Relaxed crystal structures

CsTaWO6 (R3m), relaxed in r2SCAN:
{"group": "R3m", "cell": {"a": 5.695, "c": 13.956}, "sites": [["Cs", "3a", 0, 0, 0.254], ["W", "3a", 0, 0, 0.012], ["Ta", "3a", 0, 0, 0.5165], ["O", "9b", 0.1584, -0.1584, 0.078], ["O", "9b", -0.1667, 0.1667, -0.0857]]}

CsBF4 (F-43m), relaxed in r2SCAN:
{"group": "F-43m", "cell": {"a": 7.657}, "sites": [["Cs", "4b", 0.5, 0.5, 0.5], ["B", "4a", 0, 0, 0], ["F", "16e", 0.1057, 0.1057, 0.1057]]}

CsClO4 (F-43m), relaxed in r2SCAN:
{"group": "F-43m", "cell": {"a": 7.896}, "sites": [["Cs", "4b", 0.5, 0.5, 0.5], ["Cl", "4a", 0, 0, 0], ["O", "16e", 0.1061, 0.1061, 0.1061]]}

CsBF4 (F-43m), relaxed in LDA:
{"group": "F-43m", "cell": {"a": 7.365}, "sites": [["Cs", "4b", 0.5, 0.5, 0.5], ["B", "4a", 0, 0, 0], ["F", "16e", 0.1094, 0.1094, 0.1094]]}

CsBF4 (I4/mcm), relaxed in r2SCAN:
{"group": "I4/mcm", "cell": {"a": 6.701, "c": 9.622}, "sites": [["Cs", "4c", 0, 0, 0], ["B", "4b", 0, 0.5, 0.25], ["F", "16l", 0.1206, 0.6206, 0.1655]]}

CsBF4 (P4/nbm), relaxed in r2SCAN:
{"group": "P4/nbm", "origin": 2, "cell": {"a": 6.78, "c": 4.641}, "sites": [["Cs", "2b", 0.25, 0.25, 0.5], ["B", "2c", 0.75, 0.25, 0], ["F", "8m", 0.8694, 0.1306, 0.1747]]}

CsBF4 (P4/n), relaxed in r2SCAN:
{"group": "P4/n", "origin": 2, "cell": {"a": 6.626, "c": 4.529}, "sites": [["Cs", "2c", 0.25, 0.25, 0.6522], ["B", "2a", 0.75, 0.25, 0], ["F", "8g", 0.9127, 0.1902, 0.1779]]}

CsTaWO6 (Cm), relaxed in r2SCAN:
{"group": "Cm", "cell": {"a": 5.4, "b": 5.394, "c": 9.98, "beta": 90.53}, "sites": [["Cs", "2a", 0.508, 0, 0], ["W", "2a", 0.0402, 0, 0.3087], ["Ta", "2a", 0.0029, 0, 0.6954], ["O", "2a", 0.0057, 0, 0.1315], ["O", "2a", 0.0013, 0, 0.5158], ["O", "4b", 0.259, 0.2522, 0.3224], ["O", "4b", 0.2533, 0.25, 0.7487]]}

KTaWO6 (Cm), relaxed in r2SCAN:
{"group": "Cm", "cell": {"a": 5.528, "b": 5.512, "c": 7.96, "beta": 90.93}, "sites": [["K", "2a", 0.508, 0, 0], ["W", "2a", 0.0451, 0, 0.261], ["Ta", "2a", -0.0072, 0, 0.7343], ["O", "2a", -0.0036, 0, 0.0328], ["O", "2a", -0.0091, 0, 0.5004], ["O", "4b", 0.2564, 0.2475, 0.2652], ["O", "4b", 0.2452, 0.2492, 0.7692]]}
